Relaxed surfaces of GaTe (P63/mmc)

Miller indices refer to the conventional cell with roughly a = 4.1 Å, c = 17.5 Å. A slab's termination, or an adsorbate's site, needn't be the most stable one. Unless it was free, the lattice is the bulk crystal's, which may come from another functional.

A (0001) slab (4 Ga and 4 Te atoms), relaxed in RPBE:
8
Lattice="4.0248 0 0 -2.0124 3.4856 0 0 0 27.5046" pbc="T T F"
Te 2.012 1.162 5.719
Ga 0 2.324 7.061
Ga 0 2.324 9.547
Te 2.012 1.162 10.89
Te 0 2.324 16.615
Ga 2.012 1.162 17.957
Ga 2.012 1.162 20.443
Te 0 2.324 21.786

A (0001) slab with H added as an adsorbate (12 Ga, 1 H and 12 Te atoms), relaxed in RPBE with the first 18 atoms held:
25
Lattice="0 6.9712 0 -6.0372 3.4856 0 0 0 27.5046" pbc="T T F"
Te -2.012 1.162 4.469
Te -4.025 4.647 4.469
Te 0 4.647 4.469
Ga -4.025 2.324 5.811
Ga 0 2.324 5.811
Ga -2.012 5.809 5.811
Ga -4.025 2.324 8.297
Ga 0 2.324 8.297
Ga -2.012 5.809 8.297
Te -2.012 1.162 9.64
Te -4.025 4.647 9.64
Te 0 4.647 9.64
Te -4.025 2.324 15.365
Te 0 2.324 15.365
Te -2.012 5.809 15.365
Ga -2.012 1.162 16.707
Ga -4.025 4.647 16.707
Ga 0 4.647 16.707
Ga -1.948 1.199 19.198
Ga -3.969 4.676 19.214
Ga -5.985 8.167 19.214
Te -3.95 2.358 20.547
Te -1.945 5.857 20.547
Te -5.824 5.933 20.774
H -4.433 6.736 21.544

A (0001) slab with H added as an adsorbate (12 Ga, 1 H and 12 Te atoms), relaxed in RPBE with the first 18 atoms held:
25
Lattice="0 6.9712 0 -6.0372 3.4856 0 0 0 27.5046" pbc="T T F"
Te -2.012 1.162 4.469
Te -4.025 4.647 4.469
Te 0 4.647 4.469
Ga -4.025 2.324 5.811
Ga 0 2.324 5.811
Ga -2.012 5.809 5.811
Ga -4.025 2.324 8.297
Ga 0 2.324 8.297
Ga -2.012 5.809 8.297
Te -2.012 1.162 9.64
Te -4.025 4.647 9.64
Te 0 4.647 9.64
Te -4.025 2.324 15.365
Te 0 2.324 15.365
Te -2.012 5.809 15.365
Ga -2.012 1.162 16.707
Ga -4.025 4.647 16.707
Ga 0 4.647 16.707
H -5.799 3.352 18.38
Ga -4.469 4.42 19.156
Ga -0.046 5.04 19.17
Ga -2.115 8.175 19.222
Te -0.126 2.437 20.495
Te -2.201 5.819 20.461
Te -4.064 9.284 20.762

A (0001) slab with H added as an adsorbate (12 Ga, 1 H and 12 Te atoms, net moment 0.1 μB), relaxed in RPBE with the first 18 atoms held:
25
Lattice="0 6.9712 0 -6.0372 3.4856 0 0 0 27.5046" pbc="T T F"
Te -2.012 1.162 4.469
Te -4.025 4.647 4.469
Te 0 4.647 4.469
Ga -4.025 2.324 5.811
Ga 0 2.324 5.811
Ga -2.012 5.809 5.811
Ga -4.025 2.324 8.297
Ga 0 2.324 8.297
Ga -2.012 5.809 8.297
Te -2.012 1.162 9.64
Te -4.025 4.647 9.64
Te 0 4.647 9.64
Te -4.025 2.324 15.365
Te 0 2.324 15.365
Te -2.012 5.809 15.365
Ga -2.012 1.162 16.707
Ga -4.025 4.647 16.707
Ga 0 4.647 16.707
Ga -4.025 4.774 19.157
Ga -6.003 7.947 19.218
Ga -2.041 7.943 19.218
H -4.01 3.272 19.865
Te -0.047 2.162 20.582
Te -1.96 5.646 20.582
Te -4.022 8.59 20.908

A (0001) slab with H added as an adsorbate (12 Ga, 1 H and 12 Te atoms, net moment 0.6 μB), relaxed in RPBE with the first 18 atoms held:
25
Lattice="0 6.9712 0 -6.0372 3.4856 0 0 0 27.5046" pbc="T T F"
Te -2.012 1.162 4.469
Te -4.025 4.647 4.469
Te 0 4.647 4.469
Ga -4.025 2.324 5.811
Ga 0 2.324 5.811
Ga -2.012 5.809 5.811
Ga -4.025 2.324 8.297
Ga 0 2.324 8.297
Ga -2.012 5.809 8.297
Te -2.012 1.162 9.64
Te -4.025 4.647 9.64
Te 0 4.647 9.64
Te -4.025 2.324 15.365
Te 0 2.324 15.365
Te -2.012 5.809 15.365
Ga -2.012 1.162 16.707
Ga -4.025 4.647 16.707
Ga 0 4.647 16.707
H -5.94 3.542 18.173
Ga -4.705 4.256 19.113
Ga -0.18 4.545 19.205
Ga -2.192 8.029 19.205
Te -2.332 5.625 20.316
Te -0.255 2.23 20.645
Te -4.235 9.122 20.645

A (0001) slab (12 Ga and 12 Te atoms), relaxed in RPBE with the first 18 atoms held:
24
Lattice="0 6.9712 0 -6.0372 3.4856 0 0 0 27.5046" pbc="T T F"
Te -2.012 1.162 4.469
Te -4.025 4.647 4.469
Te 0 4.647 4.469
Ga -4.025 2.324 5.811
Ga 0 2.324 5.811
Ga -2.012 5.809 5.811
Ga -4.025 2.324 8.297
Ga 0 2.324 8.297
Ga -2.012 5.809 8.297
Te -2.012 1.162 9.64
Te -4.025 4.647 9.64
Te 0 4.647 9.64
Te -4.025 2.324 15.365
Te 0 2.324 15.365
Te -2.012 5.809 15.365
Ga -2.012 1.162 16.707
Ga -4.025 4.647 16.707
Ga 0 4.647 16.707
Ga -4.023 4.648 19.193
Ga -0.001 4.646 19.192
Ga -2.014 8.133 19.192
Te -0.003 2.322 20.532
Te -2.012 5.809 20.537
Te -4.028 9.294 20.532

A (0001) slab with N added as an adsorbate (12 Ga, 1 N and 12 Te atoms, net moment 0.8 μB), relaxed in RPBE with the first 18 atoms held:
25
Lattice="0 6.9712 0 -6.0372 3.4856 0 0 0 27.5046" pbc="T T F"
Te -2.012 1.162 4.469
Te -4.025 4.647 4.469
Te 0 4.647 4.469
Ga -4.025 2.324 5.811
Ga 0 2.324 5.811
Ga -2.012 5.809 5.811
Ga -4.025 2.324 8.297
Ga 0 2.324 8.297
Ga -2.012 5.809 8.297
Te -2.012 1.162 9.64
Te -4.025 4.647 9.64
Te 0 4.647 9.64
Te -4.025 2.324 15.365
Te 0 2.324 15.365
Te -2.012 5.809 15.365
Ga -2.012 1.162 16.707
Ga -4.025 4.647 16.707
Ga 0 4.647 16.707
Ga -4.773 4.859 19.13
Ga -1.816 7.377 19.127
Ga -5.475 8.676 19.128
N -6.033 3.484 19.473
Te -3.164 1.911 20.845
Te -0.081 3.271 20.844
Te -2.785 5.261 20.842

A (0001) slab with N added as an adsorbate (12 Ga, 1 N and 12 Te atoms, net moment 0.6 μB), relaxed in RPBE with the first 18 atoms held:
25
Lattice="0 6.9712 0 -6.0372 3.4856 0 0 0 27.5046" pbc="T T F"
Te -2.012 1.162 4.469
Te -4.025 4.647 4.469
Te 0 4.647 4.469
Ga -4.025 2.324 5.811
Ga 0 2.324 5.811
Ga -2.012 5.809 5.811
Ga -4.025 2.324 8.297
Ga 0 2.324 8.297
Ga -2.012 5.809 8.297
Te -2.012 1.162 9.64
Te -4.025 4.647 9.64
Te 0 4.647 9.64
Te -4.025 2.324 15.365
Te 0 2.324 15.365
Te -2.012 5.809 15.365
Ga -2.012 1.162 16.707
Ga -4.025 4.647 16.707
Ga 0 4.647 16.707
Ga -2.042 1.179 19.177
Ga -3.965 4.615 19.247
Ga -0.028 4.669 19.177
Te -1.928 5.893 20.564
Te -4.053 9.184 20.564
Te -0.501 2.615 20.909
N -4.821 5.111 20.886

A (0001) slab with C added as an adsorbate (1 C, 12 Ga and 12 Te atoms), relaxed in RPBE with the first 18 atoms held:
25
Lattice="0 6.9712 0 -6.0372 3.4856 0 0 0 27.5046" pbc="T T F"
Te -2.012 1.162 4.469
Te -4.025 4.647 4.469
Te 0 4.647 4.469
Ga -4.025 2.324 5.811
Ga 0 2.324 5.811
Ga -2.012 5.809 5.811
Ga -4.025 2.324 8.297
Ga 0 2.324 8.297
Ga -2.012 5.809 8.297
Te -2.012 1.162 9.64
Te -4.025 4.647 9.64
Te 0 4.647 9.64
Te -4.025 2.324 15.365
Te 0 2.324 15.365
Te -2.012 5.809 15.365
Ga -2.012 1.162 16.707
Ga -4.025 4.647 16.707
Ga 0 4.647 16.707
Ga -1.923 1.162 19.23
Ga -4.059 4.627 19.163
Ga -5.993 8.21 19.23
Te -3.92 2.269 20.625
Te -6.032 5.927 20.625
C -3.408 5.004 20.962
Te -1.545 6.079 21.02

A (0001) slab with C added as an adsorbate (1 C, 12 Ga and 12 Te atoms, net moment 2 μB), relaxed in RPBE with the first 18 atoms held:
25
Lattice="0 6.9712 0 -6.0372 3.4856 0 0 0 27.5046" pbc="T T F"
Te -2.012 1.162 4.469
Te -4.025 4.647 4.469
Te 0 4.647 4.469
Ga -4.025 2.324 5.811
Ga 0 2.324 5.811
Ga -2.012 5.809 5.811
Ga -4.025 2.324 8.297
Ga 0 2.324 8.297
Ga -2.012 5.809 8.297
Te -2.012 1.162 9.64
Te -4.025 4.647 9.64
Te 0 4.647 9.64
Te -4.025 2.324 15.365
Te 0 2.324 15.365
Te -2.012 5.809 15.365
Ga -2.012 1.162 16.707
Ga -4.025 4.647 16.707
Ga 0 4.647 16.707
Ga -3.937 4.594 19.201
Ga -0.001 4.747 19.2
Ga -2.104 8.079 19.202
Te 0 2.323 20.417
Te -2.013 5.806 20.615
Te -4.027 9.293 20.615
C -6.019 5.843 22.574

A (0001) slab with C added as an adsorbate (1 C, 12 Ga and 12 Te atoms), relaxed in RPBE with the first 18 atoms held:
25
Lattice="0 6.9712 0 -6.0372 3.4856 0 0 0 27.5046" pbc="T T F"
Te -2.012 1.162 4.469
Te -4.025 4.647 4.469
Te 0 4.647 4.469
Ga -4.025 2.324 5.811
Ga 0 2.324 5.811
Ga -2.012 5.809 5.811
Ga -4.025 2.324 8.297
Ga 0 2.324 8.297
Ga -2.012 5.809 8.297
Te -2.012 1.162 9.64
Te -4.025 4.647 9.64
Te 0 4.647 9.64
Te -4.025 2.324 15.365
Te 0 2.324 15.365
Te -2.012 5.809 15.365
Ga -2.012 1.162 16.707
Ga -4.025 4.647 16.707
Ga 0 4.647 16.707
Ga -1.946 1.414 19.073
Ga -4.52 4.397 19.123
Ga -5.768 8.16 19.382
C -0.257 1.103 19.975
Te -3.617 2.502 20.699
Te -1.299 6.323 20.832
Te -5.416 6.175 21.188

A (0001) slab (4 Ga and 4 Te atoms), relaxed in r2SCAN+rVV10:
8
Lattice="4.0248 0 0 -2.0124 3.4856 0 0 0 27.4137" pbc="T T F"
Te 0 2.324 6.941
Ga 2.012 1.162 8.218
Ga 2.012 1.162 10.642
Te 0 2.324 11.92
Te 2.012 1.162 15.494
Ga 0 2.324 16.772
Ga 0 2.324 19.195
Te 2.012 1.162 20.472

A (0001) slab (8 Ga and 8 Te atoms), relaxed in r2SCAN+rVV10 with the first 8 atoms held:
16
Lattice="4.0248 0 0 -2.0124 3.4856 0 0 0 43.8384" pbc="T T F"
Te 2.012 1.162 15.342
Ga 0 2.324 16.603
Ga 0 2.324 19.023
Te 2.012 1.162 20.284
Te 0 2.324 23.555
Ga 2.012 1.162 24.815
Ga 2.012 1.162 27.236
Te 0 2.324 28.496
Te 0 2.324 6.792
Ga 2.012 1.162 8.069
Ga 2.012 1.162 10.493
Te 0 2.324 11.769
Te 2.012 1.162 32.069
Ga 0 2.324 33.345
Ga 0 2.324 35.769
Te 2.012 1.162 37.046
